Relaxed crystal structures

GeNbTe6 (C2/m), relaxed in r2SCAN+D4:
{"group": "C2/m", "cell": {"a": 14.219, "b": 3.873, "c": 17.967, "beta": 106.97}, "sites": [["Ge", "4i", 0.2193, 0, 0.4084], ["Nb", "4i", 0.2283, 0, 0.2597], ["Te", "4i", 0.0795, 0, 0.112], ["Te", "4i", 0.1299, 0, 0.651], ["Te", "4i", 0.188, 0, 0.8213], ["Te", "4i", 0.3288, 0, 0.9793], ["Te", "4i", 0.3783, 0, 0.5402], ["Te", "4i", 0.4226, 0, 0.744]]}

NbTe3 (Cmcm), relaxed in r2SCAN+D4:
{"group": "Cmcm", "cell": {"a": 3.645, "b": 13.629, "c": 8.712}, "sites": [["Nb", "4c", 0, 0.2385, 0.25], ["Te", "4c", 0, 0.5824, 0.25], ["Te", "8f", 0, 0.1493, 0.565]]}

NbTe2 (C2/m), relaxed in r2SCAN+D4:
{"group": "C2/m", "cell": {"a": 14.838, "b": 3.683, "c": 9.495, "beta": 110.91}, "sites": [["Nb", "2a", 0, 0, 0], ["Nb", "4i", 0.3619, 0, 0.7105], ["Te", "4i", 0.0048, 0, 0.3056], ["Te", "4i", 0.295, 0, 0.3817], ["Te", "4i", 0.3523, 0, 0.9862]]}

GeNb3Te6 (Pnma), relaxed in r2SCAN+D4:
{"group": "Pnma", "cell": {"a": 6.488, "b": 14.265, "c": 11.645}, "sites": [["Ge", "4c", 0.0753, 0.25, 0.0754], ["Nb", "4c", 0.1736, 0.25, 0.8344], ["Nb", "4c", 0.1956, 0.25, 0.5303], ["Nb", "4c", 0.4664, 0.25, 0.186], ["Te", "8d", 0.137, 0.6221, 0.4947], ["Te", "8d", 0.1472, 0.6191, 0.1814], ["Te", "8d", 0.212, 0.6187, 0.8406]]}

NbTe2 (P63/mmc), relaxed in r2SCAN+D4:
{"group": "P6_3/mmc", "cell": {"a": 3.71, "c": 14.227}, "sites": [["Nb", "2c", "1/3", "2/3", 0.25], ["Te", "4f", "1/3", "2/3", 0.6219]]}

NbTe2 (P63/mmc), no spin, relaxed in r2SCAN+D4:
{"group": "P6_3/mmc", "cell": {"a": 3.696, "c": 14.083}, "sites": [["Nb", "2c", "1/3", "2/3", 0.25], ["Te", "4f", "1/3", "2/3", 0.621]]}

GeNb2Te4 (P21/c), relaxed in r2SCAN+D4:
{"group": "P2_1/c", "cell": {"a": 6.491, "b": 7.956, "c": 15.184, "beta": 107.25}, "sites": [["Ge", "4e", 0.25, 0.1254, 0.2496], ["Nb", "4e", 0.144, 0.715, 0.7499], ["Nb", "4e", 0.3558, 0.0343, 0.7502], ["Te", "4e", 0.055, 0.0111, 0.38], ["Te", "4e", 0.1259, 0.5111, 0.3805], ["Te", "4e", 0.3741, 0.739, 0.1199], ["Te", "4e", 0.446, 0.2408, 0.1196]]}

NbTe2 (P-3m1), relaxed in r2SCAN+D4:
{"group": "P-3m1", "cell": {"a": 3.702, "c": 6.972}, "sites": [["Nb", "1a", 0, 0, 0], ["Te", "2d", "1/3", "2/3", 0.2598]]}
